Relaxed structures: Fm-3m Au(111) on R3c LiNbO3(11-20)

11 cells of Au(111) on 2 of LiNbO3(11-20), with [21-3] along [2-201]; the film is strained by +4.8% and −3.3% in the plane and −1.0% along its normal. The learned potential PET-MAD placed the film on the substrate, for up to three pairs of terminations. DFT then relaxed up to 6 Å on each side of the interface, with the rest of the substrate held and the rest of the film rigid, and the same atoms of each slab alone.

The interface (Au55Li32Nb32O96), relaxed in r2SCAN+rVV10:
215
Lattice="0.6924 7.4553 0 -10.9407 0 0 0 0 46.08" pbc="T T F"
O -6.306 2.167 6.845
O -0.836 2.167 6.845
O -6.126 6.324 7.501
O -0.656 6.324 7.501
O -9.758 4.056 7.731
O -4.288 4.056 7.731
Nb -10.643 2.277 8.139
Nb -5.172 2.277 8.139
O -10.072 0.359 8.335
O -4.601 0.359 8.335
Nb -10.145 5.881 8.379
Nb -4.675 5.881 8.379
Li -7.466 7.313 8.471
Li -1.996 7.313 8.471
Li -7.951 3.81 8.591
Li -2.48 3.81 8.591
O -8.115 5.597 9.321
O -2.645 5.597 9.321
O -6.381 2.819 9.452
O -0.911 2.819 9.452
O -9.077 2.665 9.908
O -3.607 2.665 9.908
O -5.37 5.579 10.074
O 0.1 5.579 10.074
O -7.497 0.346 10.297
O -2.026 0.346 10.297
Li -10.578 3.649 10.922
Li -5.108 3.649 10.922
Nb -7.687 2.105 10.972
Nb -2.216 2.105 10.972
Nb -7.327 5.847 10.985
Nb -1.856 5.847 10.985
Li -4.879 7.437 11.133
Li 0.591 7.437 11.133
O -7.246 4.085 11.624
O -1.776 4.085 11.624
O -5.74 1.8 11.882
O -0.269 1.8 11.882
O -8.776 6.519 11.968
O -3.305 6.519 11.968
O -6.029 6.498 12.546
O -0.559 6.498 12.546
O -8.493 1.79 12.633
O -3.023 1.79 12.633
O -9.959 4.075 12.875
O -4.489 4.075 12.875
Li -8.202 0.002 13.539
Li -2.732 0.002 13.539
Nb -10.393 2.104 13.539
Nb -4.922 2.104 13.539
Li -7.856 3.73 13.539
Li -2.385 3.73 13.539
Nb -10.046 5.832 13.539
Nb -4.576 5.832 13.539
O -10.306 0.347 14.203
O -4.835 0.347 14.203
O -8.149 5.518 14.442
O -2.679 5.518 14.442
O -6.381 2.759 14.529
O -0.91 2.759 14.529
O -9.116 2.759 15.105
O -3.646 2.759 15.105
O -5.414 5.518 15.193
O 0.056 5.518 15.193
O -7.571 0.347 15.432
O -2.1 0.347 15.432
Li -10.937 0.002 16.095
Li -5.467 0.002 16.095
Nb -7.657 2.104 16.095
Nb -2.187 2.104 16.095
Li -10.591 3.73 16.095
Li -5.12 3.73 16.095
Nb -7.311 5.832 16.095
Nb -1.841 5.832 16.095
O -7.224 4.075 16.759
O -1.754 4.075 16.759
O -5.761 1.791 16.998
O -0.29 1.791 16.998
O -8.77 6.486 17.085
O -3.299 6.486 17.085
O -8.496 1.791 17.749
O -3.025 1.791 17.749
O -6.035 6.486 17.661
O -0.564 6.486 17.661
O -9.959 4.075 17.988
O -4.489 4.075 17.988
Li -8.202 0.002 18.651
Li -2.732 0.002 18.651
Nb -10.393 2.104 18.651
Nb -4.922 2.104 18.651
Li -7.856 3.73 18.651
Li -2.385 3.73 18.651
Nb -10.046 5.832 18.651
Nb -4.576 5.832 18.651
O -10.306 0.347 19.315
O -4.835 0.347 19.315
O -6.381 2.759 19.641
O -0.91 2.759 19.641
O -8.149 5.518 19.554
O -2.679 5.518 19.554
O -9.116 2.759 20.218
O -3.646 2.759 20.218
O -5.414 5.518 20.305
O 0.056 5.518 20.305
O -7.571 0.347 20.544
O -2.1 0.347 20.544
Li -10.937 0.002 21.208
Li -5.467 0.002 21.208
Nb -7.657 2.104 21.208
Nb -2.187 2.104 21.208
Li -10.591 3.73 21.208
Li -5.12 3.73 21.208
Nb -7.311 5.832 21.208
Nb -1.841 5.832 21.208
O -7.224 4.075 21.871
O -1.754 4.075 21.871
O -5.766 1.799 22.124
O -0.297 1.8 22.132
O -8.762 6.471 22.223
O -3.296 6.465 22.219
O -3.024 1.745 22.825
O -8.493 1.765 22.835
O -6.046 6.504 22.816
O -0.576 6.511 22.812
O -10.027 4.112 23.13
O -4.549 4.102 23.113
Li -7.599 7.433 23.643
Li -2.136 7.427 23.643
Nb -10.403 2.11 23.787
Nb -4.925 2.102 23.78
Li -7.757 3.689 23.817
Li -2.265 3.712 23.837
Nb -4.6 5.837 23.81
Nb -10.076 5.855 23.818
O -10.213 0.349 24.474
O -4.762 0.339 24.462
O -8.098 5.558 24.711
O -2.624 5.596 24.715
O -6.293 2.61 24.906
O -0.811 2.644 24.922
O -8.979 2.866 25.127
O -3.496 2.853 25.106
O -5.381 5.539 25.49
O 0.08 5.592 25.495
O -7.373 0.353 26.328
Li -5.194 3.661 26.333
Li 0.249 3.731 26.308
Li -4.718 7.452 26.344
Li -10.827 0.049 26.426
O -1.922 0.425 26.356
Nb -7.373 5.838 26.384
Nb -1.925 5.923 26.401
Nb -7.981 2.209 26.538
Nb -2.521 2.283 26.582
O -7.154 3.962 27.011
O -1.7 4.048 26.997
O -8.82 6.331 27.278
O -3.387 6.43 27.257
O -9.505 1.959 27.441
O -4.085 2.209 27.465
Au -1.56 1.94 29.623
Au -0.232 6.704 29.587
Au -6.695 0.636 29.662
Au -5.277 5.407 29.682
Au -8.125 6.059 29.744
Au -9.643 1.319 29.775
Au -4.549 2.68 29.772
Au -7.42 3.328 29.756
Au -10.346 4.074 29.759
Au -2.284 4.644 29.77
Au -3.055 7.38 29.759
Au -9.495 7.095 32.036
Au -2.127 0.321 32.068
Au -5.059 0.972 32.07
Au -7.985 1.67 32.07
Au 0.025 2.355 32.08
Au -2.866 3.009 32.059
Au -5.771 3.704 32.09
Au -8.716 4.392 32.078
Au -0.692 5.079 32.107
Au -3.63 5.718 32.065
Au -6.543 6.423 32.083
Au -8.514 0.009 34.399
Au -0.495 0.687 34.399
Au -3.416 1.365 34.399
Au -6.336 2.043 34.399
Au -9.257 2.72 34.399
Au -1.237 3.398 34.399
Au -4.158 4.076 34.399
Au -7.079 4.754 34.399
Au -10 5.431 34.399
Au -1.98 6.109 34.399
Au -4.901 6.787 34.399
Au -6.875 0.435 36.743
Au -9.796 1.113 36.743
Au -1.777 1.791 36.743
Au -4.697 2.468 36.743
Au -7.618 3.146 36.743
Au -10.539 3.824 36.743
Au -2.519 4.502 36.743
Au -5.44 5.179 36.743
Au -8.361 5.857 36.743
Au -0.341 6.535 36.743
Au -3.262 7.213 36.743
Au -2.329 0.18 39.139
Au -5.25 0.858 39.139
Au -8.171 1.535 39.139
Au -0.152 2.213 39.139
Au -3.072 2.891 39.139
Au -5.993 3.568 39.139
Au -8.914 4.246 39.139
Au -0.894 4.924 39.139
Au -3.815 5.602 39.139
Au -6.736 6.28 39.139
Au -9.657 6.957 39.139

The strained slab of Fm-3m Au(111) alone (Au55), relaxed in r2SCAN+rVV10:
55
Lattice="0.6924 7.4553 0 -10.9407 0 0 0 0 23.04" pbc="T T F"
Au -6.61 0.662 6.812
Au -9.531 1.34 6.812
Au -1.511 2.018 6.812
Au -4.432 2.696 6.812
Au -7.353 3.373 6.812
Au -10.274 4.051 6.812
Au -2.254 4.729 6.812
Au -5.175 5.407 6.812
Au -8.096 6.085 6.812
Au -0.076 6.762 6.812
Au -2.997 7.44 6.812
Au -2.069 0.377 9.183
Au -4.99 1.055 9.183
Au -7.911 1.733 9.183
Au 0.109 2.411 9.183
Au -2.812 3.088 9.183
Au -5.732 3.766 9.183
Au -8.653 4.444 9.183
Au -0.634 5.122 9.183
Au -3.554 5.799 9.183
Au -6.475 6.477 9.183
Au -9.396 7.155 9.183
Au -8.454 0.103 11.518
Au -0.434 0.781 11.518
Au -3.355 1.458 11.518
Au -6.276 2.136 11.518
Au -9.197 2.814 11.518
Au -1.177 3.492 11.518
Au -4.098 4.169 11.518
Au -7.019 4.847 11.518
Au -9.94 5.525 11.518
Au -1.92 6.203 11.518
Au -4.841 6.88 11.518
Au -6.815 0.529 13.862
Au -9.736 1.206 13.862
Au -1.716 1.884 13.862
Au -4.637 2.562 13.862
Au -7.558 3.24 13.862
Au -10.479 3.917 13.862
Au -2.459 4.595 13.862
Au -5.38 5.273 13.862
Au -8.301 5.951 13.862
Au -0.281 6.629 13.862
Au -3.202 7.306 13.862
Au -2.269 0.273 16.257
Au -5.19 0.951 16.257
Au -8.111 1.629 16.257
Au -0.091 2.307 16.257
Au -3.012 2.984 16.257
Au -5.933 3.662 16.257
Au -8.854 4.34 16.257
Au -0.834 5.018 16.257
Au -3.755 5.695 16.257
Au -6.676 6.373 16.257
Au -9.597 7.051 16.257

The interface (Au55Li32Nb32O96), relaxed in r2SCAN+rVV10:
215
Lattice="0.6924 7.4553 0 -10.9407 0 0 0 0 44.8" pbc="T T F"
O -6.196 6.531 6.683
O -0.726 6.531 6.683
O -8.473 2.186 6.809
O -3.003 2.186 6.809
O -10.359 4.113 6.915
O -4.889 4.113 6.915
Li -8.11 0.301 7.425
Li -2.639 0.301 7.425
Li -7.414 3.794 7.45
Li -1.944 3.794 7.45
Nb -10.286 5.929 7.596
Nb -4.816 5.929 7.596
Nb -10.018 2.321 7.723
Nb -4.548 2.321 7.723
O -10.21 0.363 7.754
O -4.74 0.363 7.754
O -8.235 5.439 8.445
O -2.765 5.439 8.445
O -6.423 2.683 8.656
O -0.952 2.683 8.656
O -9.235 2.798 9.348
O -3.764 2.798 9.348
O -5.487 5.618 9.293
O -0.017 5.618 9.293
O -7.661 0.341 9.479
O -2.19 0.341 9.479
Nb -7.44 5.818 10.082
Nb -1.97 5.818 10.082
Nb -7.544 2.082 10.162
Nb -2.074 2.082 10.162
Li -5.211 3.826 10.242
Li 0.259 3.826 10.242
Li -4.908 7.361 10.316
Li 0.563 7.361 10.316
O -7.237 4.102 10.823
O -1.767 4.102 10.823
O -5.798 1.732 11.092
O -0.328 1.732 11.092
O -8.825 6.504 11.132
O -3.355 6.504 11.132
O -6.039 6.462 11.74
O -0.569 6.462 11.74
O -8.508 1.812 11.816
O -3.038 1.812 11.816
O -9.959 4.075 12.07
O -4.489 4.075 12.07
Li -8.202 0.002 12.733
Li -2.732 0.002 12.733
Nb -10.393 2.104 12.733
Nb -4.922 2.104 12.733
Li -7.856 3.73 12.733
Li -2.385 3.73 12.733
Nb -10.046 5.832 12.733
Nb -4.576 5.832 12.733
O -10.306 0.347 13.397
O -4.835 0.347 13.397
O -8.149 5.518 13.636
O -2.679 5.518 13.636
O -6.381 2.759 13.723
O -0.91 2.759 13.723
O -9.116 2.759 14.299
O -3.646 2.759 14.299
O -5.414 5.518 14.387
O 0.056 5.518 14.387
O -7.571 0.347 14.626
O -2.1 0.347 14.626
Li -10.937 0.002 15.289
Li -5.467 0.002 15.289
Nb -7.657 2.104 15.289
Nb -2.187 2.104 15.289
Li -10.591 3.73 15.289
Li -5.12 3.73 15.289
Nb -7.311 5.832 15.289
Nb -1.841 5.832 15.289
O -7.224 4.075 15.953
O -1.754 4.075 15.953
O -5.761 1.791 16.192
O -0.29 1.791 16.192
O -8.77 6.486 16.279
O -3.299 6.486 16.279
O -8.496 1.791 16.943
O -3.025 1.791 16.943
O -6.035 6.486 16.856
O -0.564 6.486 16.856
O -9.959 4.075 17.182
O -4.489 4.075 17.182
Li -8.202 0.002 17.846
Li -2.732 0.002 17.846
Nb -10.393 2.104 17.846
Nb -4.922 2.104 17.846
Li -7.856 3.73 17.846
Li -2.385 3.73 17.846
Nb -10.046 5.832 17.846
Nb -4.576 5.832 17.846
O -10.306 0.347 18.509
O -4.835 0.347 18.509
O -8.149 5.518 18.748
O -2.679 5.518 18.748
O -6.381 2.759 18.836
O -0.91 2.759 18.836
O -9.116 2.759 19.412
O -3.646 2.759 19.412
O -5.414 5.518 19.499
O 0.056 5.518 19.499
O -7.571 0.347 19.738
O -2.1 0.347 19.738
Li -10.937 0.002 20.402
Li -5.467 0.002 20.402
Nb -7.657 2.104 20.402
Nb -2.187 2.104 20.402
Li -10.591 3.73 20.402
Li -5.12 3.73 20.402
Nb -7.311 5.832 20.402
Nb -1.841 5.832 20.402
O -7.224 4.075 21.066
O -1.754 4.075 21.066
O -5.781 1.809 21.326
O -0.297 1.807 21.339
O -8.781 6.463 21.388
O -3.311 6.471 21.384
O -6.074 6.512 21.974
O -0.602 6.5 21.983
O -8.516 1.746 22.063
O -3.056 1.777 22.05
O -9.973 4.07 22.303
O -4.518 4.076 22.299
Li -7.892 3.761 22.936
Li -2.461 3.768 22.874
Li -7.565 7.392 22.932
Li -2.107 7.429 22.903
Nb -10.27 2.082 22.982
Nb -4.87 2.105 22.989
Nb -10.128 5.81 23.004
Nb -4.649 5.83 22.98
O -10.353 0.324 23.642
O -4.861 0.333 23.611
O -1.025 2.754 23.82
O -8.186 5.519 23.804
O -2.715 5.532 23.801
O -6.494 2.727 23.873
O -3.721 2.716 24.541
O -9.165 2.695 24.554
O -5.442 5.548 24.632
O -0.021 5.462 24.633
O -7.624 0.305 25.102
O -2.088 0.323 25.118
Nb -1.925 2.245 25.379
Li -5.461 0.042 25.511
Nb -7.378 2.194 25.528
Nb -7.501 5.885 25.492
Nb -2.02 5.884 25.48
Li -10.889 0.167 25.609
Li -4.996 3.78 25.629
Li -10.386 3.757 25.692
O -7.169 4.103 26.124
O -1.969 4.093 26.146
O -5.763 1.808 26.293
O -0.363 2.002 26.343
O -9.008 6.313 26.348
O -3.476 6.43 26.382
Au -8.312 1.987 28.339
Au -6.76 6.85 28.509
Au -2.377 0.701 28.565
Au -5.289 1.466 28.589
Au -0.214 2.739 28.595
Au -3.164 3.362 28.569
Au -6.028 4.201 28.643
Au -8.99 4.652 28.636
Au -0.878 5.51 28.57
Au -3.866 6.121 28.64
Au -9.684 7.425 28.682
Au -8.74 0.419 30.927
Au -0.759 1.073 30.947
Au -3.697 1.761 30.92
Au -6.654 2.456 30.898
Au -9.524 3.08 30.916
Au -1.489 3.789 30.906
Au -4.404 4.491 30.938
Au -7.353 5.171 30.944
Au -2.237 6.5 30.937
Au -5.163 7.22 30.914
Au -10.252 5.806 30.968
Au -4.234 0.106 33.256
Au -7.155 0.783 33.256
Au -10.075 1.461 33.256
Au -2.056 2.139 33.256
Au -4.976 2.817 33.256
Au -7.897 3.494 33.256
Au 0.122 4.172 33.256
Au -2.799 4.85 33.256
Au -5.719 5.528 33.256
Au -8.64 6.205 33.256
Au -0.62 6.883 33.256
Au -2.595 0.531 35.599
Au -5.516 1.209 35.599
Au -8.437 1.887 35.599
Au -0.417 2.565 35.599
Au -3.338 3.242 35.599
Au -6.259 3.92 35.599
Au -9.179 4.598 35.599
Au -1.16 5.276 35.599
Au -4.08 5.953 35.599
Au -7.001 6.631 35.599
Au -9.922 7.309 35.599
Au -8.989 0.276 37.995
Au -0.97 0.954 37.995
Au -3.891 1.632 37.995
Au -6.811 2.309 37.995
Au -9.732 2.987 37.995
Au -1.713 3.665 37.995
Au -4.633 4.343 37.995
Au -7.554 5.02 37.995
Au 0.465 5.698 37.995
Au -2.455 6.376 37.995
Au -5.376 7.054 37.995
